Relaxed structures from a DFT study of N on C's site at the 30° Shockley partial in C (Fd-3m)

They can include metastable forms and reference structures, such as a clean host or a free molecule. Learned potentials proposed many of the starting structures, and made any amorphous part.

The defect in the dipole's cell (C575N, charge -1), relaxed in r2SCAN:
576
Lattice="13.4648 -12.3769 0.6472 12.7765 12.3769 -0.4994 0 0 10.0687" pbc="T T T"
C 7.857 5.923 -0.175
C 10.813 3.854 -0.056
C 16.622 4.38 -0.075
C 12.256 5.911 -0.052
C 16.611 5.912 -0.085
C 9.328 6.435 -0.108
C 18.056 6.429 -0.127
C 9.339 7.989 -0.089
C 9.402 1.784 -0.023
C 13.777 1.801 0.012
C 10.848 2.311 -0.016
C 15.214 2.32 -0.011
C 15.182 3.859 -0.043
C 12.267 4.369 -0.043
C 13.711 6.422 -0.048
C 13.719 7.962 -0.033
C 10.815 8.491 -0.039
C 15.17 8.471 -0.042
C 10.852 10.034 0.012
C 15.193 10.01 -0.006
C 12.327 10.547 0.036
C 8.117 -0.292 0.134
C 12.399 -0.261 0.085
C 9.508 0.238 0.077
C 13.832 0.257 0.066
C 8.142 -1.854 0.207
C 18.384 -4.354 0.308
C 6.737 -3.943 0.313
C 6.735 -2.456 0.304
C 5.28 -4.43 0.376
C 19.858 -3.824 0.378
C 19.862 -2.249 0.358
C 3.851 -1.859 0.469
C 21.377 -1.764 0.597
C 3.885 -0.281 0.561
C 2.505 0.251 0.625
C 2.629 1.816 0.743
C 25.874 -0.262 0.768
C 21.521 -0.202 0.825
C 24.451 0.266 0.805
C 4.13 2.319 0.805
C 4.162 3.866 0.865
N 20.242 0.429 0.993
C 21.669 2.372 0.98
C 21.677 3.9 1.004
C 5.644 4.362 0.978
C 7.121 6.451 1.046
C 20.242 1.867 1.059
C 8.607 3.846 1.14
C 18.792 4.401 1.113
C 18.784 5.924 1.109
C 6.026 -0.436 1.203
C 7.183 1.747 1.156
C 15.955 1.809 1.25
C 8.639 2.297 1.188
C 17.384 2.334 1.205
C 13.004 3.855 1.225
C 17.355 3.872 1.173
C 10.07 4.368 1.18
C 14.451 4.37 1.215
C 10.061 5.917 1.169
C 14.438 5.908 1.206
C 11.526 6.427 1.201
C 15.886 6.421 1.186
C 11.537 7.972 1.219
C 15.889 7.954 1.195
C 13 8.481 1.236
C 14.581 -0.255 1.333
C 18.966 -0.19 1.285
C 11.659 0.252 1.334
C 16.015 0.266 1.306
C 11.594 1.796 1.267
C 13.038 2.313 1.259
C 13.034 10.024 1.279
C 14.492 10.538 1.28
C 11.744 -10.544 1.387
C 13.204 -10.029 1.388
C 13.238 -8.485 1.431
C 14.702 -7.973 1.447
C 13.235 -3.859 1.441
C 13.202 -2.317 1.407
C 10.289 -1.816 1.418
C 14.645 -1.798 1.399
C 10.228 -0.271 1.361
C 7.347 0.203 1.352
C 10.347 -7.966 1.47
C 10.352 -6.432 1.48
C 14.714 -6.428 1.466
C 11.8 -5.915 1.461
C 16.179 -5.914 1.497
C 11.789 -4.376 1.451
C 16.172 -4.364 1.486
C 8.887 -3.884 1.496
C 17.639 -3.837 1.525
C 8.862 -2.346 1.465
C 17.611 -2.282 1.475
C 19.086 -1.731 1.511
C 19.119 -6.447 1.621
C 7.457 -5.941 1.561
C 7.451 -4.42 1.557
C 6.009 -1.909 1.551
C 20.595 -4.357 1.689
C 4.558 -3.917 1.658
C 4.573 -2.393 1.673
C 22.076 -3.859 1.802
C 4.738 0.214 1.795
C 22.103 -2.307 1.865
C 23.603 -1.813 1.926
C 1.783 -0.27 1.865
C 0.365 0.259 1.901
C 23.707 -0.251 2.047
C 22.298 0.282 2.1
C 4.865 1.767 2.06
C 22.365 1.841 2.199
C 6.386 2.249 2.304
C 6.385 3.827 2.287
C 19.514 3.896 2.348
C 20.958 4.407 2.291
C 7.856 5.924 2.342
C 19.527 2.378 2.367
C 7.858 4.358 2.358
C 16.626 4.378 2.441
C 16.613 5.911 2.431
C 9.327 6.437 2.409
C 18.059 6.428 2.388
C 9.338 7.992 2.428
C 18.183 0.289 2.541
C 9.394 1.783 2.497
C 13.781 1.8 2.528
C 18.116 1.831 2.463
C 10.846 2.309 2.502
C 15.218 2.319 2.505
C 10.812 3.853 2.461
C 15.185 3.858 2.473
C 12.267 4.368 2.473
C 12.256 5.911 2.464
C 13.712 6.423 2.468
C 13.721 7.964 2.483
C 10.814 8.492 2.478
C 15.175 8.473 2.474
C 10.85 10.036 2.53
C 15.206 10.015 2.508
C 13.912 -10.55 2.632
C 12.407 -0.261 2.601
C 16.759 -0.24 2.576
C 9.469 0.24 2.607
C 13.84 0.257 2.58
C 12.323 10.548 2.553
C 11.035 -10.022 2.673
C 15.385 -10.035 2.656
C 11.064 -8.482 2.709
C 15.424 -8.491 2.707
C 12.517 -7.969 2.7
C 12.527 -6.428 2.715
C 13.983 -5.914 2.719
C 9.617 -4.391 2.742
C 13.972 -4.371 2.709
C 11.057 -3.867 2.71
C 15.428 -3.854 2.721
C 11.027 -2.326 2.678
C 15.394 -2.311 2.68
C 8.12 -1.836 2.728
C 12.462 -1.805 2.654
C 16.843 -1.781 2.686
C 8.025 -0.301 2.662
C 16.899 -7.986 2.756
C 8.183 -6.448 2.794
C 16.912 -6.433 2.775
C 9.627 -5.924 2.752
C 18.383 -5.919 2.841
C 18.383 -4.354 2.825
C 6.717 -3.901 2.833
C 6.702 -2.355 2.824
C 5.278 -4.422 2.892
C 19.856 -3.822 2.896
C 19.861 -2.247 2.883
C 3.886 -1.859 2.983
C 21.381 -1.764 3.123
C 3.99 -0.301 3.065
C 2.551 0.247 3.124
C 25.866 -0.261 3.288
C 24.445 0.266 3.327
C 2.64 1.812 3.254
C 4.135 2.311 3.317
C 21.515 -0.216 3.354
C 4.164 3.863 3.378
C 21.664 2.376 3.507
C 21.679 3.9 3.524
C 5.645 4.361 3.494
C 20.242 1.864 3.612
C 18.791 4.399 3.633
C 18.784 5.923 3.625
C 7.121 6.452 3.563
C 20.248 0.41 3.69
C 7.161 1.739 3.683
C 8.632 2.291 3.707
C 17.381 2.335 3.726
C 8.603 3.843 3.658
C 13.004 3.855 3.741
C 17.354 3.872 3.692
C 10.069 4.366 3.696
C 14.45 4.37 3.731
C 10.061 5.916 3.686
C 14.438 5.907 3.722
C 11.526 6.426 3.717
C 15.885 6.42 3.702
C 11.538 7.971 3.735
C 15.888 7.952 3.713
C 18.954 -0.204 3.826
C 11.663 0.252 3.842
C 16.014 0.267 3.827
C 11.596 1.796 3.782
C 15.953 1.809 3.769
C 13.038 2.314 3.774
C 13.002 8.481 3.752
C 13.037 10.024 3.793
C 14.496 10.538 3.793
C 11.741 -10.544 3.906
C 13.202 -10.028 3.906
C 13.237 -8.485 3.948
C 13.202 -2.317 3.925
C 10.29 -1.816 3.929
C 14.645 -1.798 3.917
C 10.235 -0.27 3.868
C 14.582 -0.255 3.853
C 7.271 0.202 3.936
C 10.347 -7.965 3.988
C 14.701 -7.973 3.964
C 10.353 -6.431 3.998
C 14.713 -6.428 3.983
C 11.8 -5.915 3.978
C 16.177 -5.915 4.014
C 11.789 -4.376 3.969
C 16.17 -4.367 4.003
C 8.887 -3.885 4.007
C 13.235 -3.859 3.958
C 17.633 -3.841 4.043
C 8.864 -2.346 3.976
C 17.606 -2.291 3.994
C 19.066 -1.739 4.03
C 19.119 -6.447 4.137
C 7.456 -5.942 4.068
C 7.451 -4.421 4.062
C 20.594 -4.356 4.207
C 4.553 -3.921 4.179
C 4.563 -2.401 4.208
C 5.984 -1.906 4.161
C 22.076 -3.858 4.322
C 22.103 -2.305 4.383
C 23.606 -1.811 4.448
C 1.795 -0.271 4.37
C 4.659 0.22 4.378
C 0.375 0.259 4.406
C 5.971 -0.433 4.525
C 23.716 -0.251 4.58
C 22.294 0.284 4.637
C 4.844 1.776 4.588
C 22.364 1.845 4.719
C 6.378 2.261 4.824
C 6.382 3.83 4.805
C 20.957 4.414 4.81
C 19.521 2.386 4.896
C 19.509 3.907 4.879
C 7.858 4.359 4.875
C 7.857 5.923 4.859
C 16.611 5.912 4.947
C 9.328 6.435 4.925
C 18.056 6.429 4.904
C 9.341 7.988 4.944
C 9.403 1.784 5.011
C 13.777 1.801 5.045
C 18.111 1.833 4.984
C 10.849 2.311 5.017
C 15.213 2.32 5.022
C 10.813 3.854 4.978
C 15.182 3.859 4.99
C 12.267 4.369 4.99
C 16.622 4.381 4.958
C 12.256 5.911 4.981
C 13.711 6.422 4.985
C 13.719 7.962 5
C 10.818 8.49 4.994
C 15.17 8.471 4.991
C 10.858 10.032 5.045
C 15.193 10.01 5.027
C 13.916 -10.55 5.145
C 12.4 -0.261 5.118
C 16.753 -0.241 5.106
C 9.509 0.238 5.111
C 13.834 0.257 5.098
C 18.174 0.286 5.063
C 12.332 10.547 5.07
C 11.037 -10.021 5.193
C 15.389 -10.036 5.17
C 11.065 -8.481 5.227
C 15.425 -8.492 5.221
C 12.518 -7.968 5.217
C 12.527 -6.428 5.232
C 13.982 -5.914 5.236
C 13.972 -4.372 5.227
C 11.055 -3.865 5.227
C 15.426 -3.855 5.239
C 11.024 -2.325 5.195
C 15.391 -2.312 5.199
C 8.142 -1.854 5.24
C 12.46 -1.804 5.172
C 16.839 -1.785 5.205
C 8.117 -0.292 5.168
C 16.9 -7.988 5.272
C 8.181 -6.439 5.312
C 16.912 -6.434 5.291
C 9.626 -5.92 5.269
C 9.615 -4.387 5.259
C 18.381 -4.357 5.343
C 6.737 -3.943 5.345
C 6.735 -2.456 5.337
C 18.383 -5.921 5.358
C 5.28 -4.431 5.407
C 19.855 -3.824 5.415
C 19.853 -2.247 5.397
C 3.852 -1.859 5.503
C 21.376 -1.763 5.64
C 3.886 -0.281 5.595
C 2.505 0.251 5.659
C 25.887 -0.262 5.802
C 24.473 0.265 5.838
C 2.629 1.816 5.777
C 4.13 2.318 5.839
C 21.517 -0.212 5.898
C 4.162 3.866 5.899
C 21.669 2.385 6.025
C 21.682 3.909 6.042
C 5.644 4.362 6.013
C 20.228 1.91 6.146
C 18.783 4.422 6.149
C 18.779 5.936 6.144
C 7.122 6.45 6.08
C 6.026 -0.436 6.236
C 7.183 1.746 6.19
C 8.639 2.297 6.222
C 17.371 2.343 6.24
C 8.607 3.845 6.174
C 17.348 3.88 6.208
C 10.07 4.368 6.214
C 14.449 4.371 6.249
C 10.062 5.916 6.203
C 14.438 5.909 6.239
C 11.527 6.426 6.235
C 15.885 6.422 6.22
C 15.889 7.954 6.229
C 18.891 -0.205 6.348
C 15.998 0.267 6.344
C 11.594 1.796 6.301
C 15.945 1.812 6.286
C 13.037 2.314 6.292
C 13.003 3.855 6.259
C 11.539 7.97 6.253
C 13.002 8.48 6.27
C 13.038 10.023 6.313
C 14.495 10.537 6.315
C 11.753 -10.543 6.42
C 13.208 -10.027 6.422
C 13.201 -2.318 6.442
C 14.642 -1.799 6.434
C 10.228 -0.271 6.395
C 14.573 -0.255 6.37
C 7.347 0.203 6.386
C 11.659 0.252 6.367
C 13.24 -8.484 6.464
C 10.35 -7.961 6.505
C 14.702 -7.973 6.481
C 10.354 -6.428 6.515
C 14.713 -6.429 6.5
C 11.801 -5.913 6.495
C 16.177 -5.917 6.531
C 11.789 -4.375 6.486
C 16.169 -4.369 6.521
C 8.887 -3.883 6.53
C 13.235 -3.859 6.476
C 8.862 -2.345 6.499
C 17.599 -2.297 6.513
C 10.289 -1.815 6.452
C 19.057 -1.746 6.546
C 20.219 0.435 6.46
C 7.455 -5.936 6.594
C 7.451 -4.417 6.59
C 17.632 -3.845 6.561
C 6.009 -1.909 6.585
C 19.119 -6.448 6.655
C 20.596 -4.36 6.722
C 4.557 -3.916 6.691
C 4.573 -2.393 6.706
C 22.08 -3.864 6.835
C 4.738 0.214 6.829
C 22.112 -2.317 6.893
C 1.788 -0.27 6.9
C 0.373 0.259 6.936
C 23.616 -1.819 6.957
C 23.745 -0.255 7.076
C 22.359 0.274 7.135
C 4.865 1.767 7.094
C 22.39 1.853 7.229
C 6.386 2.249 7.338
C 6.385 3.826 7.321
C 20.959 4.423 7.325
C 19.507 2.45 7.395
C 19.501 3.939 7.388
C 7.859 4.358 7.392
C 7.857 5.922 7.376
C 9.328 6.434 7.443
C 18.055 6.437 7.424
C 9.394 1.783 7.531
C 18.096 1.85 7.494
C 10.845 2.309 7.536
C 15.211 2.321 7.54
C 10.811 3.853 7.496
C 15.181 3.861 7.508
C 12.267 4.368 7.508
C 16.621 4.384 7.476
C 12.256 5.911 7.499
C 16.61 5.916 7.466
C 13.712 6.423 7.503
C 9.341 7.988 7.462
C 13.721 7.964 7.518
C 10.817 8.489 7.512
C 15.175 8.474 7.508
C 15.206 10.015 7.544
C 12.404 -0.26 7.636
C 16.728 -0.24 7.623
C 9.469 0.24 7.642
C 13.834 0.258 7.616
C 18.125 0.288 7.566
C 13.777 1.801 7.563
C 10.855 10.032 7.562
C 12.328 10.546 7.588
C 13.916 -10.55 7.666
C 11.049 -10.016 7.705
C 15.387 -10.034 7.691
C 11.071 -8.477 7.742
C 15.425 -8.491 7.741
C 12.521 -7.966 7.734
C 12.529 -6.426 7.749
C 13.972 -4.372 7.744
C 11.057 -3.865 7.745
C 11.026 -2.325 7.712
C 15.389 -2.313 7.717
C 12.461 -1.804 7.689
C 16.835 -1.785 7.723
C 8.025 -0.3 7.696
C 16.9 -7.986 7.79
C 8.184 -6.438 7.829
C 16.912 -6.434 7.809
C 9.628 -5.919 7.786
C 13.983 -5.913 7.753
C 9.618 -4.387 7.777
C 15.426 -3.855 7.757
C 8.12 -1.835 7.762
C 18.383 -5.921 7.876
C 5.276 -4.418 7.927
C 18.382 -4.357 7.859
C 6.717 -3.899 7.868
C 19.859 -3.828 7.929
C 6.702 -2.354 7.859
C 19.861 -2.259 7.908
C 3.886 -1.859 8.018
C 21.399 -1.775 8.143
C 3.991 -0.301 8.101
C 2.553 0.246 8.159
C 20.266 0.433 8.231
C 25.875 -0.262 8.325
C 2.641 1.812 8.289
C 21.585 -0.221 8.351
C 24.46 0.266 8.359
C 4.135 2.311 8.352
C 4.165 3.863 8.413
C 21.679 2.393 8.522
C 5.645 4.36 8.528
C 20.254 1.905 8.573
C 21.687 3.913 8.553
C 7.122 6.45 8.598
C 7.161 1.739 8.717
C 8.632 2.291 8.742
C 8.603 3.843 8.692
C 17.349 3.879 8.727
C 10.069 4.366 8.732
C 18.785 4.418 8.668
C 10.061 5.915 8.721
C 18.78 5.934 8.664
C 15.884 6.421 8.738
C 15.887 7.952 8.749
C 18.964 -0.2 8.799
C 11.595 1.796 8.817
C 15.946 1.812 8.804
C 13.037 2.314 8.81
C 17.373 2.342 8.757
C 13.003 3.855 8.777
C 14.449 4.371 8.767
C 14.437 5.908 8.758
C 11.526 6.426 8.752
C 11.538 7.971 8.77
C 13.002 8.48 8.787
C 13.037 10.023 8.828
C 14.496 10.538 8.829
C 11.75 -10.543 8.939
C 13.207 -10.027 8.941
C 10.235 -0.27 8.903
C 14.574 -0.255 8.891
C 11.661 0.252 8.878
C 16 0.267 8.865
C 13.239 -8.484 8.982
C 10.352 -7.958 9.02
C 14.702 -7.972 8.999
C 10.355 -6.427 9.032
C 14.714 -6.428 9.018
C 11.802 -5.913 9.012
C 16.179 -5.915 9.049
C 11.789 -4.375 9.003
C 16.171 -4.366 9.038
C 8.887 -3.883 9.042
C 13.235 -3.858 8.994
C 8.864 -2.345 9.011
C 13.201 -2.317 8.96
C 17.608 -2.29 9.027
C 10.29 -1.815 8.964
C 14.643 -1.799 8.953
C 7.271 0.202 8.971
C 7.456 -5.937 9.103
C 7.451 -4.418 9.098
C 17.637 -3.841 9.077
C 19.079 -1.737 9.051
C 19.119 -6.448 9.171
C 20.596 -4.359 9.24
C 4.553 -3.919 9.215
C 4.563 -2.4 9.244
C 5.984 -1.906 9.196
C 22.077 -3.862 9.354
C 22.108 -2.311 9.412
C 1.795 -0.271 9.407
C 4.659 0.22 9.413
C 0.374 0.258 9.443
C 23.606 -1.815 9.477
C 5.971 -0.433 9.56
C 23.707 -0.251 9.6
C 22.287 0.287 9.644
C 4.844 1.776 9.623
C 22.366 1.849 9.742
C 6.382 3.83 9.84
C 20.96 4.414 9.84
C 6.378 2.261 9.859
C 19.532 2.376 9.894
C 19.516 3.902 9.895
C 7.858 4.359 9.91
C 18.117 1.834 10.004
C 16.764 -0.24 10.127
C 18.197 0.294 10.069
C 13.916 -10.55 10.181
C 11.039 -10.021 10.222
C 15.389 -10.036 10.206
C 11.024 -2.325 10.23
C 15.395 -2.31 10.233
C 12.459 -1.804 10.207
C 16.847 -1.781 10.237
C 11.066 -8.48 10.26
C 15.425 -8.492 10.256
C 12.519 -7.968 10.251
C 16.9 -7.987 10.306
C 8.182 -6.438 10.345
C 12.528 -6.427 10.266
C 16.913 -6.433 10.326
C 9.627 -5.92 10.304
C 13.983 -5.913 10.271
C 9.615 -4.387 10.294
C 13.973 -4.371 10.262
C 11.055 -3.865 10.262
C 15.429 -3.853 10.273
C 18.384 -5.92 10.393
